Relaxed surfaces of V2O5 (P21/c)

Miller indices refer to the conventional cell with roughly a = 7.5 Å, b = 7.3 Å, c = 8.0 Å, beta = 121.0°. A slab's termination, or an adsorbate's site, needn't be the most stable one. Unless it was free, the lattice is the bulk crystal's, which may come from another functional.

A (10-2) slab with H added as an adsorbate (1 H, 40 O and 16 V atoms, net moment 1 μB), relaxed in r2SCAN+U with the first 14 atoms held:
57
Lattice="7.3138 0 0 0 12.8791 0 0 0 23.484" pbc="T T F"
O 3.55 1.731 5.997
O 0.095 8.169 5.999
V 4.53 1.62 7.214
O 5.544 3.144 7.188
O 5.8 6.337 7.152
V 6.428 8.06 7.215
O 5.414 9.584 7.186
O 5.156 12.775 7.151
O 1.105 1.54 7.667
O 2.538 7.981 7.669
V 5.39 4.779 7.901
V 5.568 11.219 7.901
O 3.653 4.906 8.206
O 7.305 11.349 8.206
O 0.1 8.157 8.649
O 3.56 1.711 8.655
V 1.738 1.611 9.088
V 1.889 8.043 9.09
O 6.089 4.728 9.327
O 4.881 11.174 9.334
O 2.02 12.66 9.539
O 1.751 3.418 9.594
V 2.656 4.86 9.646
O 1.682 6.275 9.59
O 1.855 9.858 9.627
V 0.989 11.322 9.641
O 0.023 1.488 9.99
O 3.661 7.991 10.046
O 3.689 4.914 10.944
O 7.226 11.513 10.937
H 4.181 0.372 11.334
V 6.328 1.602 11.325
O 5.683 6.597 11.347
V 4.701 7.982 11.344
O 5.128 0.166 11.46
O 5.403 3.022 11.521
O 5.667 9.404 11.459
O 2.549 1.454 11.663
O 1.237 8.046 11.725
V 5.459 4.83 11.928
V 5.6 11.162 11.939
O 7.253 4.711 12.347
O 3.801 11.09 12.387
O 0.075 1.388 12.746
O 3.703 7.908 12.769
V 1.777 1.519 13.075
V 1.966 8.003 13.133
O 4.822 4.963 13.347
O 6.259 11.236 13.349
O 1.947 3.189 13.723
V 0.953 4.72 13.768
V 2.823 11.168 13.842
O 1.608 6.437 13.883
O 1.822 9.632 13.859
O 2.165 12.86 13.909
O 7.302 4.579 14.994
O 3.81 11.059 15.054

A (10-2) slab with H added as an adsorbate (1 H, 40 O and 16 V atoms, net moment 1 μB), relaxed in r2SCAN+U with the first 14 atoms held:
57
Lattice="7.3138 0 0 0 12.8791 0 0 0 23.484" pbc="T T F"
O 3.55 1.731 5.997
O 0.095 8.169 5.999
V 4.53 1.62 7.214
O 5.544 3.144 7.188
O 5.8 6.337 7.152
V 6.428 8.06 7.215
O 5.414 9.584 7.186
O 5.156 12.775 7.151
O 1.105 1.54 7.667
O 2.538 7.981 7.669
V 5.39 4.779 7.901
V 5.568 11.219 7.901
O 3.653 4.906 8.206
O 7.305 11.349 8.206
O 0.099 8.15 8.648
O 3.551 1.734 8.654
V 1.764 1.609 9.076
V 1.898 8.045 9.093
O 6.083 4.737 9.329
O 4.882 11.179 9.334
O 1.731 3.391 9.614
V 2.641 4.848 9.638
O 1.663 6.244 9.573
O 1.87 9.86 9.595
V 0.983 11.318 9.649
O 1.971 12.734 9.604
O 7.251 1.529 10
O 3.599 7.966 10.066
O 3.688 4.897 10.929
O 7.235 11.445 10.911
V 6.28 1.588 11.33
O 5.039 0.254 11.396
O 5.432 3.013 11.433
O 5.677 6.594 11.4
V 4.627 7.979 11.392
H 4.095 0.531 11.495
O 5.527 9.372 11.487
O 1.182 8.045 11.727
O 2.61 1.48 11.772
V 5.448 4.883 11.921
V 5.51 11.233 11.954
O 7.217 4.654 12.372
O 3.625 11.141 12.446
O 0.011 1.449 12.697
O 3.623 7.873 12.819
V 1.744 1.541 13.135
V 1.888 7.996 13.15
O 4.77 4.959 13.325
O 6.174 11.378 13.365
O 1.882 3.178 13.819
V 0.877 4.721 13.823
O 1.506 6.418 13.911
O 1.716 9.593 13.892
V 2.693 11.167 13.87
O 2.045 0.066 13.988
O 7.195 4.585 15.026
O 3.692 11.062 15.072

A (10-2) slab with H added as an adsorbate (1 H, 40 O and 16 V atoms, net moment 1 μB), relaxed in r2SCAN+U with the first 14 atoms held:
57
Lattice="7.3138 0 0 0 12.8791 0 0 0 23.484" pbc="T T F"
O 3.55 1.731 5.997
O 0.095 8.169 5.999
V 4.53 1.62 7.214
O 5.544 3.144 7.188
O 5.8 6.337 7.152
V 6.428 8.06 7.215
O 5.414 9.584 7.186
O 5.156 12.775 7.151
O 1.105 1.54 7.667
O 2.538 7.981 7.669
V 5.39 4.779 7.901
V 5.568 11.219 7.901
O 3.653 4.906 8.206
O 7.305 11.349 8.206
O 0.101 8.186 8.646
O 3.549 1.744 8.655
V 1.754 1.617 9.08
V 1.898 8.072 9.087
O 6.049 4.715 9.347
O 4.887 11.176 9.335
O 1.612 6.247 9.534
O 1.986 9.89 9.487
O 1.71 3.432 9.565
V 2.606 4.878 9.608
V 1.03 11.3 9.618
O 1.957 12.764 9.635
O 7.269 1.58 10.029
O 3.623 7.904 10.037
O 0.032 11.267 10.922
O 3.614 4.931 10.951
O 5.386 0.175 11.392
V 6.3 1.538 11.37
V 4.615 7.952 11.384
H 4.127 2.573 11.52
O 5.063 2.898 11.5
O 5.657 6.558 11.471
O 5.521 9.34 11.466
O 1.201 8.149 11.559
O 2.593 1.775 11.768
V 5.304 4.868 11.959
V 5.599 11.194 11.957
O 7.036 4.454 12.367
O 3.704 11.157 12.421
O 0.031 1.498 12.755
O 3.562 7.871 12.783
V 1.821 8.052 13.024
V 1.756 1.655 13.146
O 4.644 4.974 13.368
O 6.243 11.281 13.382
O 1.334 6.459 13.716
V 0.738 4.754 13.79
O 1.695 9.639 13.765
V 2.713 11.214 13.79
O 2.131 0.137 13.896
O 1.801 3.267 13.911
O 7.092 4.704 15.025
O 3.656 11.072 15.034

A (10-2) slab with H added as an adsorbate (1 H, 40 O and 16 V atoms, net moment 1 μB), relaxed in r2SCAN+U with the first 14 atoms held:
57
Lattice="7.3138 0 0 0 12.8791 0 0 0 23.484" pbc="T T F"
O 3.55 1.731 5.997
O 0.095 8.169 5.999
V 4.53 1.62 7.214
O 5.544 3.144 7.188
O 5.8 6.337 7.152
V 6.428 8.06 7.215
O 5.414 9.584 7.186
O 5.156 12.775 7.151
O 1.105 1.54 7.667
O 2.538 7.981 7.669
V 5.39 4.779 7.901
V 5.568 11.219 7.901
O 3.653 4.906 8.206
O 7.305 11.349 8.206
O 3.545 1.724 8.645
O 0.097 8.194 8.647
V 1.74 1.617 9.087
V 1.894 8.031 9.086
O 6.06 4.742 9.342
O 4.894 11.176 9.34
O 1.679 3.415 9.521
O 1.943 9.878 9.549
O 2.049 12.654 9.521
V 2.602 4.856 9.608
O 1.621 6.269 9.556
V 1.045 11.305 9.602
O 0.025 1.422 10.039
O 3.608 7.925 10.051
O 3.606 4.891 10.913
O 0.063 11.374 11.002
V 6.286 1.489 11.344
O 5.28 0.085 11.411
O 5.413 2.906 11.405
O 5.648 6.638 11.406
V 4.66 7.982 11.35
O 5.562 9.459 11.4
O 2.396 1.622 11.631
O 1.206 8.138 11.712
V 5.707 11.219 11.823
V 5.381 4.783 11.889
O 7.265 4.688 12.372
O 3.703 11.107 12.366
O 7.311 1.431 12.782
O 3.651 7.947 12.795
V 1.721 1.587 13.071
V 1.928 8.068 13.123
O 4.745 4.836 13.318
O 6.153 11.246 13.344
V 2.815 11.216 13.736
O 1.899 3.175 13.789
V 0.908 4.772 13.764
O 2.14 12.856 13.842
O 1.528 6.546 13.869
O 1.807 9.768 13.865
H 4.944 11.159 14.675
O 7.248 4.66 14.989
O 4.012 11.11 14.983

A (10-2) slab with H added as an adsorbate (1 H, 40 O and 16 V atoms, net moment 1 μB), relaxed in r2SCAN+U with the first 14 atoms held:
57
Lattice="7.3138 0 0 0 12.8791 0 0 0 23.484" pbc="T T F"
O 3.55 1.731 5.997
O 0.095 8.169 5.999
V 4.53 1.62 7.214
O 5.544 3.144 7.188
O 5.8 6.337 7.152
V 6.428 8.06 7.215
O 5.414 9.584 7.186
O 5.156 12.775 7.151
O 1.105 1.54 7.667
O 2.538 7.981 7.669
V 5.39 4.779 7.901
V 5.568 11.219 7.901
O 3.653 4.906 8.206
O 7.305 11.349 8.206
O 3.546 1.737 8.642
O 0.091 8.175 8.647
V 1.746 1.611 9.087
V 1.886 8.039 9.084
O 6.072 4.735 9.335
O 4.918 11.18 9.369
O 1.705 3.426 9.536
O 1.619 6.249 9.545
O 1.948 9.853 9.538
O 2.019 12.695 9.536
V 2.615 4.863 9.616
V 1.045 11.299 9.618
O 7.303 1.498 10.016
O 3.623 7.879 10.032
O 3.639 4.918 10.928
O 0.02 11.365 10.925
O 5.226 0.172 11.293
V 6.243 1.536 11.304
V 4.672 7.948 11.32
O 5.565 9.401 11.302
O 5.346 2.984 11.4
O 5.67 6.569 11.382
O 2.36 1.636 11.607
O 1.245 8.097 11.65
V 5.477 11.224 11.623
V 5.41 4.784 11.875
O 3.638 11.109 12.221
O 7.201 4.659 12.317
O 7.252 1.452 12.732
O 3.679 7.925 12.757
V 1.677 1.585 13.043
V 1.938 8.037 13.079
O 4.769 4.856 13.296
O 6.126 11.325 13.265
V 0.875 4.758 13.75
V 2.766 11.207 13.68
O 2.097 0.04 13.795
O 1.852 3.212 13.774
O 1.534 6.471 13.815
O 1.793 9.654 13.819
H 5.449 11.297 13.976
O 3.865 11.149 14.827
O 7.205 4.666 14.965

A (10-2) slab with H added as an adsorbate (1 H, 40 O and 16 V atoms, net moment 1 μB), relaxed in r2SCAN+U with the first 14 atoms held:
57
Lattice="7.3138 0 0 0 12.8791 0 0 0 23.484" pbc="T T F"
O 3.55 1.731 5.997
O 0.095 8.169 5.999
V 4.53 1.62 7.214
O 5.544 3.144 7.188
O 5.8 6.337 7.152
V 6.428 8.06 7.215
O 5.414 9.584 7.186
O 5.156 12.775 7.151
O 1.105 1.54 7.667
O 2.538 7.981 7.669
V 5.39 4.779 7.901
V 5.568 11.219 7.901
O 3.653 4.906 8.206
O 7.305 11.349 8.206
O 3.548 1.735 8.642
O 0.093 8.179 8.643
V 1.746 1.611 9.086
V 1.892 8.035 9.087
O 6.076 4.733 9.333
O 4.926 11.18 9.378
O 1.705 3.424 9.533
O 1.615 6.247 9.538
O 2.019 12.691 9.534
V 2.615 4.862 9.616
O 1.942 9.863 9.55
V 1.038 11.301 9.617
O 7.307 1.503 10.014
O 3.615 7.885 10.02
O 3.635 4.914 10.929
O 0.013 11.39 10.932
O 5.215 0.192 11.279
V 6.247 1.541 11.302
V 4.672 7.948 11.311
O 5.572 9.362 11.279
O 5.355 2.99 11.4
O 5.673 6.555 11.382
O 2.36 1.635 11.604
O 1.249 8.08 11.634
V 5.486 11.245 11.636
V 5.414 4.795 11.878
O 3.649 11.102 12.199
O 7.213 4.652 12.325
O 7.259 1.44 12.736
O 3.674 7.936 12.76
V 1.681 1.581 13.042
V 1.939 8.036 13.065
O 4.771 4.866 13.299
O 6.039 11.218 13.264
V 2.77 11.198 13.649
O 2.111 0.022 13.789
O 1.859 3.2 13.775
V 0.884 4.756 13.75
O 1.536 6.474 13.812
O 1.773 9.674 13.786
H 5.367 11.138 14.002
O 3.915 11.096 14.765
O 7.217 4.666 14.969

A (10-2) slab with H added as an adsorbate (1 H, 40 O and 16 V atoms, net moment 1 μB), relaxed in r2SCAN+U with the first 14 atoms held:
57
Lattice="7.3138 0 0 0 12.8791 0 0 0 23.484" pbc="T T F"
O 3.55 1.731 5.997
O 0.095 8.169 5.999
V 4.53 1.62 7.214
O 5.544 3.144 7.188
O 5.8 6.337 7.152
V 6.428 8.06 7.215
O 5.414 9.584 7.186
O 5.156 12.775 7.151
O 1.105 1.54 7.667
O 2.538 7.981 7.669
V 5.39 4.779 7.901
V 5.568 11.219 7.901
O 3.653 4.906 8.206
O 7.305 11.349 8.206
O 3.546 1.734 8.644
O 0.095 8.177 8.647
V 1.744 1.602 9.086
V 1.891 8.038 9.084
O 6.075 4.74 9.333
O 4.914 11.178 9.359
O 1.612 6.243 9.543
O 1.95 9.856 9.547
O 2.028 12.691 9.545
O 1.717 3.419 9.554
V 2.615 4.864 9.617
V 1.042 11.298 9.609
O 0.016 1.485 10.04
O 3.602 7.88 10.051
O 3.627 4.928 10.942
O 0.043 11.362 10.939
O 5.24 0.214 11.34
V 6.252 1.546 11.32
O 5.35 3 11.406
O 5.653 6.549 11.441
V 4.65 7.94 11.352
O 5.546 9.345 11.359
O 2.372 1.628 11.692
O 1.208 8.091 11.688
V 5.576 11.232 11.765
V 5.371 4.782 11.906
O 3.581 11.124 12.297
O 7.189 4.65 12.378
O 7.259 1.462 12.778
O 3.627 7.939 12.803
V 1.658 1.584 13.107
V 1.907 8.037 13.108
O 4.728 4.83 13.329
O 6.037 11.268 13.292
V 2.728 11.201 13.69
O 1.833 3.196 13.838
V 0.85 4.757 13.793
O 1.745 9.723 13.836
O 1.502 6.489 13.856
O 2.048 12.847 13.854
H 4.886 11.146 14.524
O 3.961 11.092 14.887
O 7.185 4.676 15.015

A (10-2) slab (40 O and 16 V atoms), relaxed in r2SCAN+U with the first 14 atoms held:
56
Lattice="7.3138 0 0 0 12.8791 0 0 0 23.484" pbc="T T F"
O 3.55 1.731 5.997
O 0.095 8.169 5.999
V 4.53 1.62 7.214
O 5.544 3.144 7.188
O 5.8 6.337 7.152
V 6.428 8.06 7.215
O 5.414 9.584 7.186
O 5.156 12.775 7.151
O 1.105 1.54 7.667
O 2.538 7.981 7.669
V 5.39 4.779 7.901
V 5.568 11.219 7.901
O 3.653 4.906 8.206
O 7.305 11.349 8.206
O 3.543 1.735 8.646
O 0.1 8.173 8.647
V 1.749 1.613 9.086
V 1.894 8.052 9.088
O 6.068 4.735 9.338
O 4.892 11.175 9.339
O 1.701 3.43 9.539
O 1.944 9.87 9.538
V 2.623 4.862 9.62
O 1.649 6.263 9.565
V 1.023 11.302 9.618
O 1.998 12.703 9.564
O 7.309 1.503 10.043
O 3.65 7.943 10.046
O 3.654 4.901 10.927
O 7.304 11.341 10.923
V 6.277 1.539 11.35
V 4.685 7.981 11.35
O 5.301 0.139 11.4
O 5.357 2.973 11.435
O 5.657 6.578 11.403
O 5.604 9.414 11.429
O 2.406 1.666 11.631
O 1.242 8.102 11.636
V 5.411 4.79 11.883
V 5.552 11.23 11.881
O 7.207 4.668 12.32
O 3.757 11.104 12.319
O 7.305 1.49 12.764
O 3.659 7.935 12.767
V 1.73 1.619 13.069
V 1.921 8.059 13.072
O 4.771 4.863 13.303
O 6.194 11.304 13.301
O 2.143 0.063 13.817
O 1.886 3.251 13.786
V 0.876 4.78 13.755
O 1.51 6.502 13.82
O 1.763 9.692 13.789
V 2.774 11.219 13.753
O 7.207 4.673 14.969
O 3.759 11.113 14.966
